Relaxed structures from a DFT study of gaseous nPrSH; name: 1-propanethiol

They can include metastable forms and fragments. An ion may have rearranged or come apart. Learned potentials proposed many of the starting structures.

The neutral form of the molecule with SMILES CCCS (3 C, 8 H and 1 S atoms, singlet), relaxed in ωB97X-D3(BJ):
12
pbc="F F F"
C -1.197 -0.47 -0.682
C 0.304 -0.212 -0.618
C 0.838 -0.067 0.804
S 0.189 1.364 1.711
H -1.455 -1.394 -0.154
H -1.535 -0.569 -1.716
H -1.753 0.347 -0.217
H 0.554 0.69 -1.186
H 0.842 -1.039 -1.097
H 0.546 -0.931 1.409
H 1.928 -0.023 0.812
H 0.739 2.305 0.933

The cation of the molecule with SMILES CCCS (3 C, 8 H and 1 S atoms, charge +1, doublet), relaxed in ωB97X-D3(BJ):
12
pbc="F F F"
C -1.186 -0.394 -0.645
C 0.329 -0.219 -0.624
C 0.887 -0.129 0.804
S 0.214 1.236 1.721
H -1.494 -1.272 -0.07
H -1.54 -0.523 -1.668
H -1.701 0.482 -0.231
H 0.635 0.667 -1.188
H 0.827 -1.074 -1.087
H 0.682 -1.014 1.41
H 1.975 0.049 0.802
H 0.373 2.192 0.777

The anion of the molecule with SMILES CCCS (3 C, 8 H and 1 S atoms, charge -1, doublet), relaxed in ωB97X-D3(BJ):
12
pbc="F F F"
C -0.976 -0.352 -0.502
C 0.532 -0.369 -0.261
C 0.967 -1.369 0.745
S 0.278 3.311 -0.016
H -1.331 -1.294 -0.937
H -1.236 0.477 -1.163
H -1.507 -0.191 0.442
H 0.814 0.654 0.053
H 1.065 -0.53 -1.207
H 0.318 -1.624 1.578
H 2.008 -1.665 0.821
H -0.932 2.952 0.445

The neutral form of the molecule with SMILES CCC[S] (3 C, 7 H and 1 S atoms, doublet), relaxed in ωB97X-D3(BJ):
11
pbc="F F F"
C 1.277 0.13 0.239
C 0.062 -0.215 -0.614
C -1.247 -0.113 0.163
S -1.688 1.536 0.703
H 2.201 0.056 -0.339
H 1.2 1.15 0.623
H 1.36 -0.548 1.094
H 0.156 -1.236 -1
H 0.011 0.452 -1.479
H -2.097 -0.457 -0.439
H -1.234 -0.757 1.049

The cation of the molecule with SMILES CCC[S] (3 C, 7 H and 1 S atoms, charge +1, singlet), relaxed in ωB97X-D3(BJ):
11
pbc="F F F"
C 1.278 -0.054 0.367
C -0.002 -0.568 -0.223
C -1.317 -0.106 0.233
S -0.902 0.534 -1.441
H 1.541 -0.707 1.204
H 1.168 0.963 0.751
H 2.091 -0.088 -0.358
H -0.345 1.691 -1.039
H 0.027 -1.562 -0.663
H -2.168 -0.777 0.181
H -1.37 0.672 0.987

The anion of the molecule with SMILES CCC[S] (3 C, 7 H and 1 S atoms, charge -1, singlet), relaxed in ωB97X-D3(BJ):
11
pbc="F F F"
C 1.274 0.121 0.238
C 0.05 -0.218 -0.608
C -1.265 -0.096 0.171
S -1.656 1.595 0.716
H 2.201 0.082 -0.347
H 1.151 1.122 0.657
H 1.37 -0.583 1.074
H 0.152 -1.24 -1.01
H 0.002 0.466 -1.463
H -2.073 -0.479 -0.465
H -1.208 -0.771 1.038

The neutral form of the molecule with SMILES CC[CH]S (3 C, 7 H and 1 S atoms, doublet), relaxed in ωB97X-D3(BJ):
11
pbc="F F F"
C -0.956 0.867 -0.199
C -0.413 -0.468 0.334
C 1.052 -0.439 0.623
S 2.238 -0.444 -0.624
H -0.442 1.149 -1.122
H -2.027 0.798 -0.407
H -0.798 1.667 0.529
H -0.626 -1.258 -0.397
H -0.948 -0.739 1.25
H 1.422 -0.089 1.58
H 1.498 -1.044 -1.567

The cation of the molecule with SMILES CC[CH]S (3 C, 7 H and 1 S atoms, charge +1, singlet), relaxed in ωB97X-D3(BJ):
11
pbc="F F F"
C -1.361 0.315 0.203
C -0.294 -0.656 -0.275
C 1.1 -0.223 -0.149
S 1.507 1.234 0.47
H -1.251 0.537 1.267
H -1.327 1.253 -0.358
H -2.348 -0.122 0.057
H -0.344 -1.629 0.241
H -0.417 -0.934 -1.335
H 1.891 -0.894 -0.479
H 2.845 1.119 0.357

The anion of the molecule with SMILES CC[CH]S (3 C, 7 H and 1 S atoms, charge -1, singlet), relaxed in ωB97X-D3(BJ):
11
pbc="F F F"
C -1.091 -0.233 0.842
C 0.278 -0.543 0.227
C 1.097 0.688 -0.096
S 0.475 1.631 -1.431
H -0.963 0.293 1.793
H -1.685 -1.143 1.013
H -1.654 0.425 0.174
H 0.846 -1.163 0.937
H 0.098 -1.193 -0.663
H 2.152 0.44 -0.254
H 0.446 0.798 -2.54
